Relaxed crystal structures

SrCrN2 (I-42d), relaxed in r2SCAN:
{"group": "I-42d", "cell": {"a": 5.595, "c": 7.299}, "sites": [["Cr", "4a", 0, 0, 0], ["Sr", "4b", 0, 0, 0.5], ["N", "8d", 0.1438, 0.25, 0.125]]}

SrN2 (C2/c), relaxed in r2SCAN:
{"group": "C2/c", "cell": {"a": 6.672, "b": 4.159, "c": 6.892, "beta": 104.96}, "sites": [["Sr", "4e", 0, 0.1937, 0.25], ["N", "8f", 0.298, 0.1366, 0.0503]]}

SrN2 (Pa-3), relaxed in r2SCAN:
{"group": "Pa-3", "cell": {"a": 5.903}, "sites": [["Sr", "4a", 0, 0, 0], ["N", "8c", 0.4377, 0.4377, 0.4377]]}

Sr2MnN3 (Cmcm), relaxed in r2SCAN:
{"group": "Cmcm", "cell": {"a": 11.401, "b": 6.161, "c": 5.526}, "sites": [["Sr", "8g", 0.1477, 0.2672, 0.25], ["Mn", "4c", 0, 0.8194, 0.25], ["N", "4a", 0, 0, 0], ["N", "8g", 0.1324, 0.6783, 0.25]]}

Sr2AsN3 (Cmc21), no spin, relaxed in r2SCAN:
{"group": "Cmc2_1", "cell": {"a": 11.682, "b": 6.603, "c": 5.378}, "sites": [["Sr", "8b", 0.1573, 0.319, 0], ["As", "4a", 0, 0.1571, 0.5288], ["N", "8b", 0.1307, 0.2945, 0.4871], ["N", "4a", 0, 0.0852, 0.8636]]}

SrCoN (I4/mmm), relaxed in r2SCAN:
{"group": "I4/mmm", "cell": {"a": 8.988, "c": 5.369}, "sites": [["Sr", "8j", 0.2009, 0.5, 0], ["Co", "8h", 0.1393, 0.1393, 0], ["N", "8i", 0.2886, 0, 0]]}

SrCoN (Cmcm), relaxed in r2SCAN:
{"group": "Cmcm", "cell": {"a": 5.357, "b": 8.975, "c": 13.3}, "sites": [["Sr", "4c", 0, 1.0036, 0.25], ["Sr", "8f", 0, 0.6599, 0.0849], ["Co", "4a", 0, 0, 0], ["Co", "8f", 0, 0.3147, 0.1594], ["N", "8f", 0, 0.1607, 0.0762], ["N", "4c", 0, 0.4643, 0.25]]}

SrMnN (Cmcm), relaxed in r2SCAN:
{"group": "Cmcm", "cell": {"a": 5.146, "b": 10.056, "c": 4.842}, "sites": [["Sr", "4c", 0, 0.699, 0.25], ["Mn", "4a", 0, 0, 0], ["N", "4c", 0, 0.1478, 0.25]]}

SrCoN (Cmcm), relaxed in HSE06:
{"group": "Cmcm", "cell": {"a": 5.115, "b": 9.295, "c": 4.948}, "sites": [["Sr", "4c", 0, 0.6964, 0.25], ["Co", "4a", 0, 0, 0], ["N", "4c", 0, 0.1442, 0.25]]}

SrNiN (Cmcm), relaxed in r2SCAN:
{"group": "Cmcm", "cell": {"a": 5.194, "b": 9.107, "c": 4.674}, "sites": [["Sr", "4c", 0, 0.6937, 0.25], ["Ni", "4a", 0, 0, 0], ["N", "4c", 0, 0.1527, 0.25]]}

SrFeN2 (P21), relaxed in r2SCANh:
{"group": "P2_1", "cell": {"a": 5.502, "b": 7.96, "c": 5.889, "beta": 114.17}, "sites": [["Sr", "2a", 0.0798, 0, 0.1667], ["Sr", "2a", 0.4029, 0.8126, 0.8213], ["Fe", "2a", 0.1661, 0.533, 0.4088], ["Fe", "2a", 0.3524, 0.2605, 0.603], ["N", "2a", 0.17, 0.3342, 0.2641], ["N", "2a", 0.1627, 0.0834, 0.6634], ["N", "2a", 0.2845, 0.7077, 0.3094], ["N", "2a", 0.3475, 0.4815, 0.7365]]}
